Relaxed structures from a DFT study of interstitial Mg in ScAl7N8 (Cm)

They can include metastable forms and reference structures, such as a clean host or a free molecule. Learned potentials proposed many of the starting structures, and made any amorphous part.

A periodic cell (Al28MgN32Sc4, charge +2), relaxed in r2SCAN:
65
Lattice="-5.0116 6.3218 5.4805 5.0116 6.3218 -5.4805 -5.0257 6.3218 -5.484" pbc="T T T"
Al -0.095 11.162 -8.117
N -0.588 9.483 -7.44
Al -2.495 9.482 -7.301
Al -2.463 12.69 -7.281
N -0.55 12.707 -7.262
N 2 6.36 -5.482
N -3.022 9.482 -5.464
Sc 0.008 9.481 -5.466
N 2.076 9.482 -5.477
Sc -5.014 12.685 -5.472
N -2.935 12.654 -5.474
Sc -5.014 18.923 -5.471
Al 0.08 6.352 -5.444
Al -4.975 9.482 -5.449
N -2.62 15.804 -5.4
Al -2.463 7.884 -4.563
Al -2.463 11.08 -4.562
Al -2.26 14.116 -4.557
N -0.585 7.809 -4.502
Al 2.565 7.935 -4.526
N -5.595 7.974 -4.517
N -5.595 10.99 -4.516
N -0.585 11.154 -4.502
N -5.653 14.362 -4.452
N -5.654 17.244 -4.453
Mg -4.065 15.804 -4.013
N -3.12 4.689 -2.789
Al -4.992 7.919 -2.764
N -3.105 7.868 -2.769
Al -4.992 11.045 -2.764
N -3.105 11.095 -2.768
N -3.12 14.275 -2.788
Al 0.075 4.765 -2.674
N 1.974 4.771 -2.667
Al 0.017 7.887 -2.739
N 1.931 7.911 -2.71
Al 0.017 11.076 -2.74
Al -5.105 14.125 -2.636
N -5.582 9.482 -1.98
Al -2.583 9.482 -1.997
Al -2.509 6.305 -1.859
N -0.63 6.323 -1.922
N -0.65 9.482 -1.913
N -0.629 12.64 -1.921
Al -2.508 12.658 -1.859
Al -2.4 3.161 -1.784
N -0.504 3.16 -1.817
Al -7.482 9.482 -1.816
Al -7.474 12.596 -1.8
N -5.561 12.579 -1.782
Al -0.939 9.481 -0.107
Al -4.931 6.289 0.037
N -3.012 6.282 -0.001
Sc -5.081 9.482 -0.012
N -2.86 9.483 -0.033
N -7.947 12.632 0.006
Al -7.272 11.169 0.923
Al -2.446 4.707 0.954
N -5.424 7.767 1.027
Al -2.573 7.828 0.998
Al -2.574 11.137 0.999
N -5.425 11.196 1.027
N -3.08 4.732 2.77
Al -4.936 7.876 2.807
N -3.037 7.871 2.813

A periodic cell (Al28MgN32Sc4), relaxed in r2SCAN:
65
Lattice="-5.0116 6.3218 5.4805 5.0116 6.3218 -5.4805 -5.0257 6.3218 -5.484" pbc="T T T"
Al 0.012 11.05 -8.235
N -0.701 9.426 -7.484
N -0.633 12.637 -7.418
Al -2.519 12.659 -7.325
Al -2.655 9.497 -7.224
Al -4.653 15.923 -5.584
N -2.757 15.95 -5.581
N -2.928 6.365 -5.497
N 1.969 6.35 -5.452
Sc -0.003 9.543 -5.502
N 2.073 9.473 -5.465
N -2.902 12.625 -5.494
Al -0.318 12.557 -5.521
Sc -5.006 6.308 -5.435
Al 0.029 6.371 -5.443
Al -5.023 9.515 -5.431
N -3.092 9.488 -5.413
Al -2.468 7.92 -4.522
N -0.584 7.869 -4.502
Al 2.547 7.926 -4.537
N -5.614 7.997 -4.513
N -5.61 11.013 -4.499
Al -2.559 11.074 -4.493
Al -2.678 14.253 -4.515
N -5.679 17.197 -4.533
N -0.709 11.089 -4.437
N -4.649 14.531 -4.404
N -3.09 4.699 -2.794
Al -4.988 7.912 -2.755
Al 0.025 4.803 -2.684
N 1.922 4.75 -2.719
N -3.082 7.904 -2.714
Al 0.008 7.901 -2.727
N 1.913 7.917 -2.736
N -3.077 11.045 -2.657
Al -4.97 11.064 -2.741
Al 0.031 11.076 -2.744
Al -4.7 14.197 -2.59
N -2.846 14.219 -2.557
Al -7.45 9.522 -1.955
N -5.595 9.485 -2.007
N -0.666 6.35 -1.903
N -0.563 12.608 -1.877
Al -7.444 12.695 -1.88
Al -2.384 3.202 -1.782
N -0.502 3.216 -1.796
Al -2.568 6.289 -1.849
Al -2.443 9.452 -1.751
N -0.496 9.489 -1.789
Al -2.424 12.597 -1.779
N -5.504 12.665 -1.816
N -3.447 6.005 -0.183
Sc -5.187 9.5 -0.007
Sc -0.185 6.5 0.102
N -3.046 9.439 0.073
Al -3.032 7.519 0.779
Al -2.486 4.761 0.909
Al -2.613 11.108 0.919
Al -7.389 11.163 0.93
N -5.581 7.779 0.994
N -5.533 11.227 1.027
Mg -1.415 8.973 1.525
N -3.073 4.791 2.718
Al -5.073 7.9 2.79
N -3.152 7.936 2.763

A periodic cell (Al28MgN32Sc4, atomic moments summing to 0.9 μB), relaxed in r2SCAN:
65
Lattice="-5.0116 6.3218 5.4805 5.0116 6.3218 -5.4805 -5.0257 6.3218 -5.484" pbc="T T T"
Al -0.026 11.04 -8.236
N -0.7 9.417 -7.472
N -0.611 12.628 -7.37
Al -2.506 12.656 -7.31
Al -2.635 9.508 -7.212
N -2.636 15.845 -5.56
Al -4.635 16.073 -5.587
N -2.85 6.416 -5.511
Al -0.006 6.376 -5.452
N 1.926 6.355 -5.466
Sc -0.001 9.505 -5.494
N 2.075 9.469 -5.477
Al -0.213 12.511 -5.523
N -2.924 12.626 -5.473
Sc -4.955 18.833 -5.461
Al -5.022 9.494 -5.42
N -3.085 9.502 -5.405
Al 2.563 7.905 -4.552
Al -2.46 7.936 -4.514
N -0.578 7.868 -4.483
N -5.598 7.957 -4.527
N -5.607 11.021 -4.512
Al -2.523 11.073 -4.485
Al -2.774 14.248 -4.531
N -4.714 14.563 -4.45
N -5.818 17.202 -4.453
N -0.662 11.085 -4.437
N -3.116 4.703 -2.797
Al -4.982 7.898 -2.775
Al -4.956 11.064 -2.757
Al 0.006 4.799 -2.682
N 1.889 4.758 -2.683
N -3.084 7.903 -2.713
Al 0.015 7.903 -2.719
N 1.927 7.901 -2.74
N -3.066 11.046 -2.667
Al 0.051 11.064 -2.696
Al -4.72 14.215 -2.617
N -2.854 14.221 -2.604
Al -7.438 9.502 -1.966
N -5.581 9.483 -2.042
Al -2.561 6.294 -1.865
N -0.669 6.351 -1.904
N -0.586 12.616 -1.887
Al -7.424 12.689 -1.868
Al -2.394 3.202 -1.798
N -0.512 3.206 -1.794
N -0.519 9.466 -1.794
Al -2.438 12.599 -1.778
N -5.493 12.669 -1.849
Al -2.453 9.453 -1.749
N -3.285 6.096 -0.132
Sc -5.294 9.514 -0.029
Sc -0.137 6.482 0.068
N -3.078 9.434 0.07
Al -3.346 7.671 0.848
Al -2.474 4.739 0.908
Al -2.675 11.121 0.94
Al -7.434 11.164 0.895
N -5.318 7.736 0.991
N -5.552 11.233 1.03
Mg -1.462 8.984 1.478
N -3.045 4.784 2.716
Al -5.067 7.893 2.839
N -3.112 7.94 2.77

A periodic cell (Al28MgN32Sc4, charge -2), relaxed in r2SCAN:
65
Lattice="-5.0116 6.3218 5.4805 5.0116 6.3218 -5.4805 -5.0257 6.3218 -5.484" pbc="T T T"
Al -0.047 11.044 -8.258
N -0.707 9.418 -7.469
N -0.638 12.64 -7.378
Al -2.529 12.655 -7.3
Al -2.643 9.505 -7.224
N -2.753 6.485 -5.555
N -2.483 15.737 -5.604
Al -4.54 16.161 -5.56
N 1.873 6.36 -5.456
Sc 0.027 9.541 -5.497
N 2.096 9.463 -5.462
Al -0.264 12.508 -5.512
N -2.893 12.614 -5.46
Al -0.069 6.38 -5.447
Al -5.025 9.492 -5.427
N -3.088 9.517 -5.402
Sc -4.886 18.781 -5.446
Al 2.567 7.885 -4.558
N -5.593 7.948 -4.535
N -0.556 7.907 -4.472
Al -2.436 7.961 -4.521
N -5.589 11.03 -4.532
Al -2.53 11.073 -4.473
Al -2.699 14.228 -4.528
N -4.609 14.639 -4.45
N -0.675 11.07 -4.402
N -5.931 17.242 -4.421
N -3.124 4.691 -2.801
Al -4.981 7.895 -2.786
Al -4.945 11.073 -2.772
Al -0.04 4.803 -2.678
N 1.834 4.768 -2.651
N -3.083 7.9 -2.722
Al 0.013 7.91 -2.703
N 1.924 7.897 -2.747
N -3.062 11.045 -2.655
Al 0.059 11.053 -2.664
Al -4.716 14.235 -2.639
N -2.844 14.207 -2.579
N -5.545 9.491 -2.072
Al -7.399 9.485 -1.978
Al -2.584 6.278 -1.872
N -0.688 6.361 -1.886
N -0.589 12.6 -1.853
Al -7.399 12.726 -1.914
N -5.471 12.678 -1.87
Al -2.405 3.202 -1.796
N -0.536 3.206 -1.79
N -0.518 9.459 -1.771
Al -2.453 9.447 -1.723
Al -2.441 12.591 -1.743
N -3.389 6.007 -0.186
Sc -5.294 9.486 -0.02
Sc -0.211 6.563 0.113
N -3.113 9.44 0.066
Al -7.529 11.135 0.801
Al -2.461 4.768 0.901
Al -3.232 7.575 0.853
N -5.331 7.707 1.02
Al -2.747 11.119 0.963
N -5.593 11.227 1.031
Mg -1.427 8.978 1.365
N -3.031 4.779 2.714
N -3.172 7.958 2.817
Al -5.07 7.882 2.852

A periodic cell (Al28MgN32Sc4, charge -4), relaxed in r2SCAN:
65
Lattice="-5.0116 6.3218 5.4805 5.0116 6.3218 -5.4805 -5.0257 6.3218 -5.484" pbc="T T T"
Al 0.311 11.145 -8.178
N -0.75 9.796 -7.588
Al -2.371 12.529 -7.416
N -0.439 12.66 -7.343
Al -2.581 9.433 -7.23
Al -0.269 6.625 -5.651
N 1.68 6.593 -5.699
Sc -0.027 9.303 -5.603
N -2.766 12.485 -5.564
N -2.89 6.364 -5.477
Al -5.014 9.444 -5.488
N 2.077 9.477 -5.496
Al -0.049 12.579 -5.458
Al -4.547 15.463 -5.535
N -3.084 9.439 -5.416
Sc -4.901 12.84 -5.361
Al -2.504 14.153 -4.695
N -5.588 7.928 -4.565
Al 2.542 7.86 -4.598
N -5.604 10.955 -4.596
Al -2.411 10.994 -4.561
Al -2.446 7.89 -4.497
N -0.557 11.056 -4.513
N -4.569 17.016 -4.504
N -5.903 14.394 -4.327
N -0.627 7.891 -4.238
Al -4.959 10.954 -2.866
N 2.006 7.847 -2.764
Al -4.93 7.873 -2.806
N -3.065 11.027 -2.767
Al -0.001 11.031 -2.752
N -3.148 14.264 -2.834
N -3.052 7.913 -2.672
N 1.783 4.668 -2.65
N -2.822 4.775 -2.601
Al -0.095 4.776 -2.643
Al 0.095 7.911 -2.568
Al -5.174 14.243 -2.52
N -5.54 9.414 -2.092
Al -7.389 9.464 -1.989
N -5.648 12.39 -2.003
N -0.705 12.594 -1.947
Al -2.605 12.675 -1.924
Al -2.437 3.101 -1.826
N -0.562 3.095 -1.836
N -0.582 6.353 -1.778
Al -7.493 12.607 -1.834
Al -2.425 6.382 -1.743
Al -2.444 9.509 -1.739
N -0.528 9.532 -1.732
N -7.475 9.551 -0.132
N -3.114 6.293 0.029
Sc -5.29 9.517 -0.046
N -3.1 9.533 0.057
Sc -0.211 12.415 0.055
Al -2.462 4.719 0.9
Al -7.687 11.082 0.922
Al -3.292 11.394 0.871
N -5.583 7.753 0.996
Al -2.703 7.863 0.968
N -5.33 11.322 0.983
Mg -1.398 10.046 1.397
N -3.108 4.713 2.712
Al -5.05 7.83 2.766
N -3.177 7.852 2.813

A periodic cell (Al28MgN32Sc4, charge -3, atomic moments summing to 0.5 μB), relaxed in r2SCAN:
65
Lattice="-5.0116 6.3218 5.4805 5.0116 6.3218 -5.4805 -5.0257 6.3218 -5.484" pbc="T T T"
Al 0.29 11.094 -8.155
N -0.754 9.673 -7.561
Al -2.384 12.549 -7.406
N -0.454 12.634 -7.353
Al -2.634 9.47 -7.244
N 1.674 6.611 -5.687
Al -0.242 6.544 -5.583
Sc 0.017 9.336 -5.573
N -2.764 12.486 -5.562
Al -4.545 15.453 -5.557
N -2.882 6.363 -5.481
Al -5.017 9.451 -5.464
N 2.101 9.487 -5.492
Al -0.057 12.573 -5.456
N -3.078 9.437 -5.42
Sc -4.897 12.81 -5.411
Al -2.5 14.157 -4.697
N -5.58 7.925 -4.552
Al 2.557 7.873 -4.593
N -5.599 10.973 -4.568
Al -2.417 10.998 -4.551
Al -2.49 7.886 -4.478
N -0.556 11.049 -4.504
N -4.588 16.995 -4.489
N -5.895 14.375 -4.385
N -0.656 7.882 -4.312
Al -4.941 7.885 -2.789
N 1.995 7.856 -2.771
Al -4.977 11.018 -2.829
N -3.078 11.047 -2.752
N -3.136 14.272 -2.831
N 1.803 4.691 -2.664
N -3.062 7.919 -2.664
Al 0.003 11.036 -2.742
N -2.844 4.764 -2.601
Al -0.079 4.777 -2.65
Al 0.074 7.911 -2.618
Al -5.105 14.252 -2.648
N -5.542 9.448 -2.081
Al -7.393 9.471 -1.986
N -5.658 12.527 -1.962
N -0.694 12.596 -1.926
Al -2.591 12.684 -1.912
Al -2.414 3.113 -1.823
N -0.542 3.107 -1.827
Al -2.439 6.374 -1.751
N -0.593 6.357 -1.82
N -0.526 9.518 -1.755
Al -7.527 12.607 -1.838
Al -2.45 9.515 -1.737
N -7.475 9.553 -0.131
N -3.123 6.283 0.022
Sc -5.279 9.499 -0.033
N -3.094 9.521 0.061
Sc -0.22 12.403 0.074
Al -2.453 4.732 0.905
Al -7.713 11.072 0.924
Al -3.254 11.389 0.854
N -5.577 7.745 1.006
Al -2.704 7.844 0.959
N -5.309 11.295 0.987
Mg -1.405 10.007 1.381
N -3.101 4.723 2.716
Al -5.044 7.831 2.778
N -3.167 7.865 2.817

A periodic cell (Al28MgN32Sc4, charge -1, atomic moments summing to 0.5 μB), relaxed in r2SCAN:
65
Lattice="-5.0116 6.3218 5.4805 5.0116 6.3218 -5.4805 -5.0257 6.3218 -5.484" pbc="T T T"
Al -0.032 11.043 -8.239
N -0.702 9.418 -7.471
N -0.638 12.638 -7.395
Al -2.524 12.663 -7.307
Al -2.639 9.506 -7.215
N -2.614 15.857 -5.571
Al -4.609 16.084 -5.583
N -2.833 6.416 -5.516
N 1.93 6.356 -5.455
Sc 0.016 9.539 -5.494
N 2.09 9.463 -5.467
Al -0.277 12.512 -5.524
N -2.892 12.632 -5.47
Sc -4.942 18.83 -5.463
Al -0.002 6.379 -5.445
Al -5.024 9.496 -5.429
N -3.089 9.506 -5.402
Al -2.454 7.94 -4.52
N -0.571 7.883 -4.487
Al 2.568 7.904 -4.548
N -5.594 7.956 -4.533
N -5.596 11.019 -4.517
Al -2.541 11.078 -4.481
Al -2.741 14.252 -4.529
N -5.821 17.2 -4.457
N -0.689 11.077 -4.412
N -4.644 14.601 -4.44
N -3.117 4.695 -2.819
Al -4.986 7.897 -2.779
Al -4.957 11.066 -2.757
Al 0.001 4.805 -2.673
N 1.881 4.764 -2.676
N -3.086 7.902 -2.717
Al 0.008 7.905 -2.716
N 1.919 7.91 -2.74
N -3.071 11.045 -2.659
Al 0.046 11.065 -2.689
Al -4.715 14.221 -2.621
N -2.848 14.217 -2.586
Al -7.427 9.507 -1.965
N -5.574 9.482 -2.045
Al -2.58 6.284 -1.866
N -0.682 6.354 -1.896
N -0.589 12.615 -1.88
Al -7.418 12.71 -1.892
Al -2.398 3.203 -1.794
N -0.524 3.215 -1.797
N -0.517 9.465 -1.784
Al -2.439 12.597 -1.768
N -5.483 12.672 -1.842
Al -2.454 9.449 -1.734
N -3.406 5.987 -0.198
Sc -5.249 9.498 -0.02
Sc -0.221 6.538 0.109
N -3.094 9.454 0.067
Al -3.215 7.554 0.827
Al -2.469 4.764 0.903
Al -2.68 11.113 0.946
Al -7.419 11.162 0.885
N -5.335 7.728 0.994
N -5.544 11.233 1.035
Mg -1.445 8.949 1.434
N -3.048 4.785 2.715
Al -5.061 7.896 2.83
N -3.156 7.954 2.817

A periodic cell (Al28MgN32Sc4, charge +1, atomic moments summing to 0.5 μB), relaxed in r2SCAN:
65
Lattice="-5.0116 6.3218 5.4805 5.0116 6.3218 -5.4805 -5.0257 6.3218 -5.484" pbc="T T T"
Sc -0.008 12.623 -10.912
Al 0.012 11.035 -8.244
N -0.695 9.42 -7.49
N -0.605 12.624 -7.404
Al -2.497 12.658 -7.332
Al -2.636 9.508 -7.212
Al -4.68 15.917 -5.584
N -2.759 15.922 -5.556
N -2.942 6.359 -5.491
N 1.968 6.356 -5.464
Sc -0.016 9.505 -5.504
N 2.06 9.475 -5.475
Al -0.241 12.519 -5.544
N -2.906 12.63 -5.492
Al 0.029 6.372 -5.442
Al -5.022 9.514 -5.422
N -3.088 9.492 -5.408
Al -2.475 7.916 -4.516
N -0.593 7.855 -4.494
Al 2.545 7.929 -4.541
N -5.615 7.995 -4.511
N -5.623 11.018 -4.495
Al -2.53 11.071 -4.493
N -0.675 11.089 -4.457
Al -2.754 14.25 -4.528
N -5.684 17.186 -4.532
N -4.737 14.49 -4.426
N -3.093 4.704 -2.775
Al -4.98 7.912 -2.756
Al 0.03 4.802 -2.691
N 1.928 4.75 -2.719
N -3.079 7.91 -2.709
Al 0.013 7.902 -2.729
N 1.92 7.91 -2.736
N -3.07 11.047 -2.669
Al -4.967 11.066 -2.746
Al 0.038 11.077 -2.746
Al -4.712 14.195 -2.596
N -2.843 14.225 -2.602
Al -7.458 9.514 -1.957
N -5.602 9.487 -2.017
N -0.658 6.351 -1.909
N -0.567 12.61 -1.881
Al -7.442 12.681 -1.856
Al -2.385 3.205 -1.786
N -0.498 3.214 -1.792
Al -2.554 6.301 -1.85
Al -2.444 9.458 -1.758
N -0.496 9.492 -1.795
Al -2.427 12.599 -1.791
N -5.504 12.663 -1.818
N -3.311 6.095 -0.13
Sc -5.235 9.537 -0.028
Sc -0.116 6.441 0.06
N -3.049 9.442 0.073
Al -3.338 7.662 0.84
Al -2.492 4.744 0.915
Al -2.609 11.12 0.916
Al -7.404 11.168 0.949
N -5.361 7.76 0.976
N -5.545 11.235 1.03
Mg -1.469 8.956 1.525
N -3.068 4.79 2.727
Al -5.073 7.901 2.831
N -3.115 7.935 2.765

A periodic cell (Al56MgN64Sc8, charge +2), relaxed in r2SCAN:
129
Lattice="-10.0372 -6.3218 -0.0035 10.0372 -6.3218 0.0035 0.0141 -6.3218 10.9645" pbc="T T T"
Al 0.018 -9.483 0.017
N 1.979 -9.483 0.008
N -3.022 -6.321 0.003
Sc 0.016 -6.301 0.002
N 7.015 -6.323 0.006
Sc 0.016 -0.021 0.002
N 2.328 -3.161 0.074
Al 2.565 -11.051 0.934
Al -2.484 -11.032 0.934
Al -2.484 -7.934 0.934
Al 2.565 -7.914 0.934
Al -7.318 -7.785 0.898
Al 2.719 -4.859 0.901
N -0.589 -10.988 0.973
N -0.589 -7.977 0.972
N -5.493 -7.751 0.997
N 4.468 -7.839 0.975
Al 7.5 -7.825 1.011
N 4.545 -4.892 1
N -5.569 -4.805 0.971
Al -2.537 -4.819 1.007
N -0.614 -4.608 1.034
N -0.613 -1.714 1.034
Mg 0.942 -3.161 1.502
N 1.935 -11.051 2.742
Al 0.026 -11.017 2.733
N -8.168 -7.95 2.688
Al 0.027 -7.949 2.733
N 1.936 -7.915 2.742
N 1.869 -4.694 2.692
Al -4.958 -11.085 2.757
N -3.07 -11.069 2.76
Al -4.959 -7.88 2.757
N -3.07 -7.896 2.76
Al 5.017 -7.882 2.761
N 6.942 -7.873 2.792
Al -5.02 -4.761 2.757
N -3.095 -4.77 2.788
Al -0.096 -14.115 2.861
Al -0.096 -4.85 2.861
N -0.628 -9.483 3.542
N -5.677 -6.334 3.531
N 4.36 -6.309 3.534
N -0.62 -3.16 3.516
Al 2.483 -12.645 3.631
N -5.548 -9.483 3.647
Al -2.505 -9.483 3.644
Al 2.483 -6.321 3.631
Al -2.479 -12.605 3.69
N -0.563 -12.571 3.706
Al -7.437 -9.483 3.692
Al 2.57 -9.483 3.663
N 4.49 -9.482 3.666
Al 7.498 -9.482 3.661
Al -2.479 -6.36 3.69
N -0.563 -6.394 3.706
N -2.985 -12.648 5.486
Al 0.029 -12.625 5.544
N 1.971 -12.643 5.487
Sc 4.979 -12.643 5.479
N -8 -9.482 5.471
Al -4.991 -9.482 5.507
N -3.04 -9.483 5.494
Sc -0.018 -9.483 5.48
N 2.051 -9.483 5.48
Al 5.043 -9.482 5.517
N 7.009 -9.482 5.502
Sc 10.009 -9.482 5.503
N -2.984 -6.317 5.486
Al 0.029 -6.34 5.544
N 1.971 -6.322 5.487
Sc 4.978 -6.322 5.479
Al -2.477 -14.205 6.431
Al 2.532 -14.238 6.422
Al -2.482 -11.088 6.406
Al 7.561 -11.081 6.435
Al -7.505 -11.048 6.419
Al 2.545 -11.04 6.432
Al -2.482 -7.877 6.406
Al 2.545 -7.925 6.432
N -0.589 -14.123 6.474
N -0.601 -11.15 6.479
N -5.629 -10.965 6.452
N 4.426 -10.97 6.468
N -5.628 -7.999 6.452
N 4.426 -7.994 6.468
N -0.601 -7.814 6.479
N -0.589 -4.842 6.473
N -3.071 -14.235 8.235
Al 0.028 -14.207 8.238
N 1.939 -14.209 8.233
Al -10.009 -11.08 8.234
N -8.098 -11.077 8.23
Al -5.026 -11.062 8.204
N -3.123 -11.082 8.202
Al 0.029 -11.085 8.224
N 6.966 -11.053 8.239
Al 5.063 -11.044 8.22
Al -5.026 -7.904 8.205
N -3.123 -7.884 8.202
Al 0.029 -7.881 8.224
Al 5.063 -7.921 8.22
N 1.93 -11.064 8.252
N 1.93 -7.902 8.252
Al -2.553 -9.483 8.95
N -0.619 -12.635 9.046
N -5.63 -9.483 9.027
N -0.633 -9.483 9.048
N 4.43 -9.483 8.999
N -0.619 -6.33 9.046
Al -2.447 -15.805 9.138
N -0.524 -15.805 9.142
Al 2.509 -15.804 9.12
Al -2.503 -12.65 9.108
Al -7.453 -12.644 9.119
N -5.54 -12.649 9.135
Al 2.584 -12.643 9.122
N 4.497 -12.639 9.139
Al 7.534 -12.638 9.111
Al 2.549 -9.482 9.141
Sc -4.953 -9.483 10.933
N -2.797 -9.483 10.933
Al -0.881 -9.483 10.852
N -2.973 -15.805 10.956
N 2.103 -12.67 10.954
Al 5.095 -12.67 10.965
N -7.934 -12.618 10.95
Al -4.943 -12.618 10.961
Sc 4.963 -9.483 10.958

A periodic cell (Al56MgN64Sc8), relaxed in r2SCAN:
129
Lattice="-10.0372 -6.3218 -0.0035 10.0372 -6.3218 0.0035 0.0141 -6.3218 10.9645" pbc="T T T"
Al 0.017 -9.471 0.018
N 1.983 -9.494 0.016
Al 4.959 -6.293 0.032
Sc 10.016 -6.329 0.007
Sc -0.177 -6.176 0.104
N -2.981 -3.21 0.066
Al -2.89 -5.168 0.798
Al 2.541 -11.071 0.938
Al -2.5 -11.048 0.935
Al -2.506 -7.977 0.91
Al 2.523 -7.868 0.929
Al 7.445 -7.833 0.891
N -0.6 -10.984 0.979
N -0.609 -8.001 0.972
Al -7.463 -7.862 0.967
N 4.427 -7.813 0.997
N -5.582 -4.875 0.966
N 4.35 -4.833 1.007
Al 2.347 -4.729 0.961
N -0.634 -1.744 0.955
N -5.639 -7.826 1.052
N 0.376 -4.433 1.076
Mg -1.377 -3.616 1.531
N -3.097 -11.088 2.749
Al 0.018 -11.05 2.739
N 1.933 -11.064 2.747
Al -10.006 -7.921 2.745
N -3.07 -7.886 2.746
Al 0.03 -7.937 2.725
Al 5.046 -7.904 2.745
N 6.969 -7.918 2.745
Al 5.006 -4.765 2.744
N -8.121 -7.941 2.764
Al -4.97 -7.88 2.762
N 1.944 -7.922 2.76
Al -5.044 -4.772 2.762
N -3.146 -4.745 2.758
Al 0.317 -4.793 2.883
N 2.153 -4.75 2.945
N -0.632 -9.495 3.539
N -0.69 -3.23 3.473
Al -2.453 -12.644 3.649
Al -2.523 -9.491 3.635
Al 2.565 -9.491 3.65
N 4.462 -6.363 3.578
N -5.675 -6.333 3.552
Al -2.395 -6.312 3.609
N -0.53 -12.663 3.654
Al 2.489 -12.655 3.651
Al -7.379 -9.465 3.713
N -5.486 -9.462 3.694
N 4.482 -9.491 3.659
Al 7.416 -9.5 3.727
Al 2.595 -6.378 3.697
N -0.471 -6.331 3.662
N -2.927 -12.656 5.479
Al 0.027 -12.656 5.517
N 1.969 -12.659 5.495
Sc -4.997 -12.647 5.505
N -7.979 -9.466 5.502
Al -4.956 -9.479 5.528
N -3.01 -9.496 5.506
Sc -0.014 -9.496 5.477
N 2.062 -9.501 5.471
Al 5.022 -9.502 5.516
N 6.984 -9.498 5.529
Sc -4.998 -6.338 5.465
N -2.922 -6.335 5.453
Al 0.056 -6.337 5.518
N 2.002 -6.338 5.521
Sc -0.008 -3.159 5.45
Al -2.453 -14.224 6.423
Al -2.457 -11.088 6.44
Al 2.549 -11.074 6.414
Al 7.584 -11.103 6.423
Al -7.485 -11.046 6.426
N 4.43 -8.011 6.447
Al -2.458 -7.899 6.426
Al 2.554 -7.929 6.41
N -0.574 -14.153 6.471
Al 2.553 -14.233 6.45
N -0.577 -11.171 6.479
N -5.601 -10.961 6.463
N 4.432 -11.001 6.452
N -5.592 -7.993 6.478
N -0.581 -7.814 6.463
N -0.567 -4.829 6.451
N -3.072 -14.268 8.189
N 1.931 -14.212 8.244
N -8.121 -11.071 8.227
Al -5.006 -11.05 8.225
Al 0.048 -11.108 8.239
N 1.955 -11.081 8.225
Al 5.071 -11.078 8.206
N 6.974 -11.083 8.214
Al -4.981 -7.927 8.239
Al 0.033 -7.89 8.207
N 1.929 -7.899 8.197
Al 5.068 -7.929 8.197
Al 0.018 -4.748 8.226
Al 0.024 -14.203 8.261
N -3.09 -11.064 8.251
N -3.061 -7.948 8.254
N -5.657 -9.489 9.022
Al 2.607 -9.471 9.024
N 4.463 -9.502 8.959
N -0.617 -6.33 9.031
Al -2.471 -15.828 9.139
N -0.543 -15.813 9.144
Al 2.495 -15.805 9.119
Al -7.506 -12.652 9.089
N -5.623 -12.661 9.061
Al -2.532 -12.694 9.089
N 4.493 -12.651 9.135
Al 7.524 -12.655 9.114
N -0.644 -12.645 9.056
N -0.485 -9.488 9.143
Al 2.561 -12.652 9.167
Al -2.413 -9.523 9.184
N -3.339 -12.953 10.788
Al 0.378 -9.379 10.837
Al -5.182 -12.744 10.908
N 2.242 -9.346 10.851
N -3.001 -15.861 10.95
Sc 4.984 -15.801 10.959
N 2.056 -12.673 10.952
N -7.959 -12.636 10.953
N 6.964 -12.617 10.954
Sc 4.918 -9.494 10.961
